Relaxed surfaces of Cu2GeSe3 (Imm2)

Miller indices refer to the conventional cell with roughly a = 4.0 Å, b = 11.7 Å, c = 5.5 Å. A slab's termination, or an adsorbate's site, needn't be the most stable one. Unless it was free, the lattice is the bulk crystal's, which may come from another functional.

A (010) slab with N added as an adsorbate (8 Cu, 4 Ge, 1 N and 12 Se atoms), relaxed in RPBE with the first 16 atoms held:
25
Lattice="4.0947 5.669 0 -4.0947 5.669 0 0 0 24.2282" pbc="T T F"
Se 0 1.48 5.79
Se 0 7.149 5.79
Cu -2.047 8.199 6.383
Cu 2.047 8.199 6.383
Ge 0 0.246 7.843
Ge 0 5.915 7.843
Se -2.047 4.378 7.889
Se 2.047 4.378 7.889
Se 0 1.557 9.913
Cu -2.047 2.889 9.875
Cu 2.047 2.889 9.875
Se 0 7.226 9.913
Se -2.047 4.392 11.815
Se 2.047 4.392 11.815
Cu 0 0.055 11.853
Cu 0 5.724 11.853
Se -0.043 1.974 13.209
Ge -2.008 3.214 13.931
Se 0.23 7.286 13.925
Ge -1.648 8.945 14.134
N 1.108 2.066 14.655
Cu -3.419 5.988 15.379
Cu 0.53 5.38 15.455
Se -1.609 4.442 15.948
Se 2.775 4.764 16.006

A (010) slab with C added as an adsorbate (1 C, 8 Cu, 4 Ge and 12 Se atoms), relaxed in RPBE with the first 16 atoms held:
25
Lattice="4.0947 5.669 0 -4.0947 5.669 0 0 0 24.2282" pbc="T T F"
Se 0 1.48 5.79
Se 0 7.149 5.79
Cu -2.047 8.199 6.383
Cu 2.047 8.199 6.383
Ge 0 0.246 7.843
Ge 0 5.915 7.843
Se -2.047 4.378 7.889
Se 2.047 4.378 7.889
Se 0 1.557 9.913
Cu -2.047 2.889 9.875
Cu 2.047 2.889 9.875
Se 0 7.226 9.913
Se -2.047 4.392 11.815
Se 2.047 4.392 11.815
Cu 0 0.055 11.853
Cu 0 5.724 11.853
Se -0.329 1.861 13.403
Se 0.07 7.165 13.924
Ge 1.774 8.865 13.92
Ge -1.677 8.894 14.053
C 0.836 2.371 14.858
Cu 0.367 0.546 15.411
Cu 0.329 4.06 15.816
Se -2.008 4.444 15.962
Se 2.712 4.62 15.999

A (010) slab with C added as an adsorbate (1 C, 8 Cu, 4 Ge and 12 Se atoms), relaxed in RPBE with the first 16 atoms held:
25
Lattice="4.0947 5.669 0 -4.0947 5.669 0 0 0 24.2282" pbc="T T F"
Se 0 1.48 5.79
Se 0 7.149 5.79
Cu -2.047 8.199 6.383
Cu 2.047 8.199 6.383
Ge 0 0.246 7.843
Ge 0 5.915 7.843
Se -2.047 4.378 7.889
Se 2.047 4.378 7.889
Se 0 1.557 9.913
Cu -2.047 2.889 9.875
Cu 2.047 2.889 9.875
Se 0 7.226 9.913
Se -2.047 4.392 11.815
Se 2.047 4.392 11.815
Cu 0 0.055 11.853
Cu 0 5.724 11.853
Se -0.053 7.326 13.739
Se 0.063 1.609 13.845
Ge -2.026 3.045 13.863
Ge 2.122 3.469 14.099
Cu -0.527 5.857 15.503
Cu 3.93 5.631 15.629
Se -2.222 4.317 15.962
C 2.466 5.634 16.692
Se 0.983 5.795 17.55

A (010) slab with H added as an adsorbate (8 Cu, 4 Ge, 1 H and 12 Se atoms), relaxed in RPBE with the first 16 atoms held:
25
Lattice="4.0947 5.669 0 -4.0947 5.669 0 0 0 24.2282" pbc="T T F"
Se 0 1.48 5.79
Se 0 7.149 5.79
Cu -2.047 8.199 6.383
Cu 2.047 8.199 6.383
Ge 0 0.246 7.843
Ge 0 5.915 7.843
Se -2.047 4.378 7.889
Se 2.047 4.378 7.889
Se 0 1.557 9.913
Cu -2.047 2.889 9.875
Cu 2.047 2.889 9.875
Se 0 7.226 9.913
Se -2.047 4.392 11.815
Se 2.047 4.392 11.815
Cu 0 0.055 11.853
Cu 0 5.724 11.853
Se -0.011 1.556 13.837
Se 0.011 7.225 13.837
Ge -2.047 3.019 13.851
Ge 2.047 3.366 14.111
Cu 0.063 5.545 15.629
Cu -0.063 11.214 15.629
Se -2.047 4.378 15.842
Se 2.047 5.645 16.983
H 2.047 4.247 17.479

A (010) slab (6 Cu, 3 Ge and 9 Se atoms), relaxed in r2SCAN:
18
Lattice="3.9828 0 0 0 5.5393 0 0 0 29.8573" pbc="T T F"
Se 0 1.412 7.016
Cu 1.991 2.467 7.644
Ge 0 0.238 9.037
Se 1.991 4.27 9.105
Cu 1.991 2.805 11.027
Se 0 1.497 11.064
Se 1.991 4.257 12.939
Cu 0 0.032 12.96
Se 0 1.438 14.929
Ge 1.991 2.958 14.929
Cu 0 0.032 16.897
Se 1.991 4.257 16.918
Se 0 1.497 18.793
Cu 1.991 2.805 18.83
Ge 0 0.238 20.82
Se 1.991 4.27 20.753
Cu 1.991 2.467 22.214
Se 0 1.412 22.841

A (101) slab (10 Cu, 5 Ge and 15 Se atoms), relaxed in r2SCAN with the first 6 atoms held:
30
Lattice="6.7858 0 0 -3.3561 5.8977 0 0 0 27.9228" pbc="T T F"
Cu 2.32 0.084 13.537
Cu -1.074 2.058 13.537
Ge 2.272 3.907 13.631
Se 0.048 0.082 14.36
Se 3.467 1.999 14.385
Se 0.022 4.002 14.385
Ge 0.09 0.155 6.686
Cu 3.524 2.116 7.759
Cu 0.097 4.11 7.759
Se 4.7 0.14 7.861
Se -2.203 4.154 7.861
Se 1.208 2.078 8.025
Cu 4.577 0.085 10.248
Cu -2.19 4.02 10.248
Ge 1.127 1.939 10.45
Se 2.342 4.027 11.138
Se 2.34 0.025 11.163
Se -1.136 2.046 11.163
Cu 3.46 2.006 16.775
Cu 0.033 3.999 16.775
Ge 3.404 5.854 16.87
Se 1.158 1.991 17.546
Se 4.498 0.034 17.612
Se -2.195 3.926 17.612
Cu 4.534 3.914 20.047
Cu 1.159 5.876 20.047
Ge 1.116 1.919 20.095
Se 5.642 1.943 20.813
Se 2.248 3.866 20.801
Se -1.102 5.865 20.813

A (011) slab (12 Cu, 6 Ge and 18 Se atoms), relaxed in r2SCAN with the first 16 atoms held:
36
Lattice="6.7858 0 0 -2.3376 7.6148 0 0 0 29.1671" pbc="T T F"
Cu 5.635 1.73 12.079
Cu 4.466 5.537 12.079
Se 1.121 2.427 12.515
Se -0.048 6.235 12.515
Ge 2.326 0.714 13.891
Ge 1.158 4.522 13.891
Se 4.576 1.405 14.208
Se 3.407 5.212 14.208
Cu 4.504 3.466 15.412
Cu 3.335 7.273 15.412
Se 1.131 0.347 15.91
Se -0.038 4.155 15.91
Cu 1.11 2.424 17.088
Cu -0.059 6.231 17.088
Se 3.382 3.121 17.524
Se 2.213 6.929 17.524
Se 5.803 1.793 7.439
Se 4.489 5.518 7.526
Cu 3.748 1.154 8.038
Ge 4.431 7.541 8.828
Ge -1.057 3.918 8.885
Se 1.191 4.535 9.021
Se 2.141 0.671 9.502
Cu 2.224 2.915 10.385
Cu 1.097 6.46 10.37
Se 4.507 3.464 10.891
Se 3.288 7.26 10.903
Ge 4.561 1.417 18.907
Ge 3.348 5.181 18.906
Se 0.038 2.096 19.246
Se -1.164 5.888 19.212
Cu 1.489 0.417 20.014
Cu 0.296 4.294 20.029
Cu 1.256 6.642 20.915
Se 3.427 1.281 21
Se 2.375 4.679 21.02

A (100) slab (12 Cu, 6 Ge and 18 Se atoms), relaxed in r2SCAN:
36
Lattice="5.5393 0 0 0 11.7321 0 0 0 24.0969" pbc="T T F"
Se 1.425 1.953 6.782
Se 1.425 9.779 6.782
Se 1.42 5.866 7.104
Cu 0.402 3.821 7.736
Cu 0.402 7.911 7.736
Ge 0.83 0 7.91
Cu 2.416 1.863 8.947
Ge 2.847 5.866 8.944
Cu 2.416 9.869 8.947
Se 4.027 3.784 9.075
Se 4.027 7.948 9.075
Se 4.26 0 9.178
Cu 5.498 3.856 10.953
Se 1.324 5.866 10.954
Cu 5.498 7.876 10.953
Se 1.425 1.954 11.113
Se 1.425 9.778 11.113
Ge 0.062 0 11.221
Ge 2.832 5.866 12.875
Se 4.195 3.912 12.984
Se 4.195 7.82 12.984
Se 4.094 0 13.143
Cu 2.728 2.01 13.144
Cu 2.728 9.722 13.144
Se 1.49 5.866 14.919
Se 1.258 2.082 15.022
Se 1.258 9.65 15.022
Cu 5.186 4.003 15.15
Cu 5.186 7.729 15.15
Ge 0.077 0 15.153
Ge 3.6 5.866 16.187
Cu 3.171 2.045 16.361
Cu 3.171 9.687 16.361
Se 4.189 0 16.993
Se 4.194 3.913 17.315
Se 4.194 7.819 17.315
